Relaxed surfaces of W6TeI10 (R32)

Miller indices refer to the conventional cell with roughly a = 11.0 Å, c = 33.5 Å. A slab's termination, or an adsorbate's site, needn't be the most stable one. Unless it was free, the lattice is the bulk crystal's, which may come from another functional.

A (01-12) slab (20 I, 2 Te and 12 W atoms), relaxed in r2SCAN+rVV10 with the first 28 atoms held:
34
Lattice="10.8386 0 0 0 13.1595 0 0 0 22.9973" pbc="T T F"
I 7.175 5.432 9.587
I 9.098 11.999 9.569
I 1.602 0.797 9.811
W 6.233 2.834 9.849
I 3.834 7.391 9.785
W 10.024 9.375 9.834
I 5.419 0.13 9.853
Te 0 6.755 9.878
W 4.715 4.805 10.848
W 0.709 11.349 10.827
W 3.896 2.25 10.931
W 1.519 8.795 10.908
I 8.684 2.185 11.105
I 7.575 8.739 11.112
I 2.156 4.19 11.885
I 3.265 10.744 11.892
W 6.939 4.134 12.09
W 10.134 8.123 12.149
W 9.315 10.679 12.067
W 6.129 1.58 12.17
Te 5.419 6.173 13.12
W 0.814 10.094 13.148
I 0 12.798 13.144
W 4.604 3.554 13.163
I 9.254 5.538 13.212
I 7.021 12.132 13.187
I 3.679 0.929 13.428
I 1.755 7.497 13.41
I 7.501 2.24 7.394
I 3.893 3.567 8.435
I 1.443 10.112 8.393
I 6.936 2.792 14.576
I 9.395 9.39 14.602
I 3.292 4.08 15.616

A (01-12) slab (20 I, 2 Te and 12 W atoms), relaxed in r2SCAN+rVV10 with the first 23 atoms held:
34
Lattice="10.8386 0 0 0 13.1595 0 0 0 22.9973" pbc="T T F"
I 7.501 2.24 6.144
I 1.443 10.112 7.143
I 3.893 3.567 7.185
I 7.175 5.432 8.337
I 9.098 11.999 8.319
I 3.834 7.391 8.535
I 5.419 0.13 8.603
I 1.602 0.797 8.561
W 6.233 2.834 8.599
Te 0 6.755 8.628
W 10.024 9.375 8.584
W 4.715 4.805 9.598
W 0.709 11.349 9.577
W 3.896 2.25 9.681
W 1.519 8.795 9.658
I 8.684 2.185 9.855
I 7.575 8.739 9.862
I 2.156 4.19 10.635
I 3.265 10.744 10.642
W 6.939 4.134 10.84
W 9.315 10.679 10.817
W 6.129 1.58 10.92
W 10.134 8.123 10.899
W 4.597 3.55 11.917
Te 5.416 6.166 11.881
W 0.819 10.069 11.852
I 7.057 12.117 11.928
I 9.252 5.598 11.968
I 0.061 12.736 11.974
I 3.697 0.901 12.159
I 1.783 7.508 12.163
I 6.938 2.796 13.324
I 9.41 9.388 13.351
I 3.283 4.056 14.365

A (01-12) slab with H added as an adsorbate (1 H, 20 I, 2 Te and 12 W atoms), relaxed in r2SCAN+rVV10 with the first 23 atoms held:
35
Lattice="10.8386 0 0 0 13.1595 0 0 0 22.9973" pbc="T T F"
I 7.501 2.24 6.144
I 1.443 10.112 7.143
I 3.893 3.567 7.185
I 7.175 5.432 8.337
I 9.098 11.999 8.319
I 3.834 7.391 8.535
I 5.419 0.13 8.603
I 1.602 0.797 8.561
W 6.233 2.834 8.599
Te 0 6.755 8.628
W 10.024 9.375 8.584
W 4.715 4.805 9.598
W 0.709 11.349 9.577
W 3.896 2.25 9.681
W 1.519 8.795 9.658
I 8.684 2.185 9.855
I 7.575 8.739 9.862
I 2.156 4.19 10.635
I 3.265 10.744 10.642
W 6.939 4.134 10.84
W 9.315 10.679 10.817
W 6.129 1.58 10.92
W 10.134 8.123 10.899
W 4.598 3.54 11.939
Te 5.34 6.166 11.888
W 0.834 10.082 11.889
I 7.044 12.144 11.94
I 9.185 5.611 11.981
I 0.044 12.744 11.951
I 3.689 0.902 12.15
I 1.753 7.498 12.159
I 6.934 2.791 13.321
I 9.375 9.389 13.332
H 1.621 10.4 13.408
I 3.32 4.085 14.379

A (01-12) slab with H added as an adsorbate (1 H, 20 I, 2 Te and 12 W atoms), relaxed in r2SCAN+rVV10 with the first 23 atoms held:
35
Lattice="10.8386 0 0 0 13.1595 0 0 0 22.9973" pbc="T T F"
I 3.292 4.08 6.132
I 9.395 9.39 7.145
I 6.936 2.792 7.171
I 3.679 0.929 8.319
I 1.755 7.497 8.337
I 9.254 5.538 8.535
W 4.604 3.554 8.584
Te 5.419 6.173 8.628
W 0.814 10.094 8.599
I 7.021 12.132 8.561
I 0 12.798 8.603
W 6.129 1.58 9.577
W 10.134 8.123 9.598
W 6.939 4.134 9.658
W 9.315 10.679 9.681
I 2.156 4.19 9.862
I 3.265 10.744 9.855
I 8.684 2.185 10.642
I 7.575 8.739 10.635
W 3.896 2.25 10.817
W 1.519 8.795 10.84
W 4.715 4.805 10.899
W 0.709 11.349 10.92
I 5.417 0.149 11.907
I 1.6 0.771 11.941
W 6.245 2.837 11.902
Te 10.76 6.792 11.933
W 10.002 9.39 11.923
I 3.766 7.35 11.972
I 7.155 5.451 12.14
I 9.094 11.999 12.174
I 3.899 3.561 13.309
I 1.455 10.126 13.341
H 9.229 9.086 13.448
I 7.509 2.289 14.351

A (01-12) slab with H added as an adsorbate (1 H, 20 I, 2 Te and 12 W atoms, net moment 1 μB), relaxed in r2SCAN+rVV10 with the first 23 atoms held:
35
Lattice="10.8386 0 0 0 13.1595 0 0 0 22.9973" pbc="T T F"
I 7.501 2.24 6.144
I 1.443 10.112 7.143
I 3.893 3.567 7.185
I 7.175 5.432 8.337
I 9.098 11.999 8.319
I 3.834 7.391 8.535
I 5.419 0.13 8.603
I 1.602 0.797 8.561
W 6.233 2.834 8.599
Te 0 6.755 8.628
W 10.024 9.375 8.584
W 4.715 4.805 9.598
W 0.709 11.349 9.577
W 3.896 2.25 9.681
W 1.519 8.795 9.658
I 8.684 2.185 9.855
I 7.575 8.739 9.862
I 2.156 4.19 10.635
I 3.265 10.744 10.642
W 6.939 4.134 10.84
W 9.315 10.679 10.817
W 6.129 1.58 10.92
W 10.134 8.123 10.899
Te 5.481 6.242 11.81
W 0.8 10.065 11.834
W 4.577 3.509 11.926
I 7.051 12.157 11.944
I 9.246 5.553 11.959
I 0.054 12.748 11.985
I 3.692 0.887 12.132
I 1.765 7.503 12.19
H 4.529 5.222 12.963
I 6.923 2.794 13.328
I 9.379 9.383 13.355
I 3.239 3.933 14.425

A (01-12) slab (20 I, 2 Te and 12 W atoms), relaxed in HSE06+D4 with the first 23 atoms held:
34
Lattice="10.8386 0 0 0 13.1595 0 0 0 22.9973" pbc="T T F"
I 7.501 2.24 6.144
I 1.443 10.112 7.143
I 3.893 3.567 7.185
I 7.175 5.432 8.337
I 9.098 11.999 8.319
I 3.834 7.391 8.535
I 5.419 0.13 8.603
I 1.602 0.797 8.561
W 6.233 2.834 8.599
Te 0 6.755 8.628
W 10.024 9.375 8.584
W 4.715 4.805 9.598
W 0.709 11.349 9.577
W 3.896 2.25 9.681
W 1.519 8.795 9.658
I 8.684 2.185 9.855
I 7.575 8.739 9.862
I 2.156 4.19 10.635
I 3.265 10.744 10.642
W 6.939 4.134 10.84
W 9.315 10.679 10.817
W 6.129 1.58 10.92
W 10.134 8.123 10.899
W 0.823 10.066 11.845
W 4.596 3.55 11.903
I 9.232 5.609 11.939
Te 5.412 6.152 11.863
I 7.073 12.133 11.903
I 0.061 12.716 11.939
I 3.708 0.913 12.128
I 1.764 7.506 12.125
I 6.921 2.807 13.293
I 9.413 9.391 13.312
I 3.294 4.045 14.339
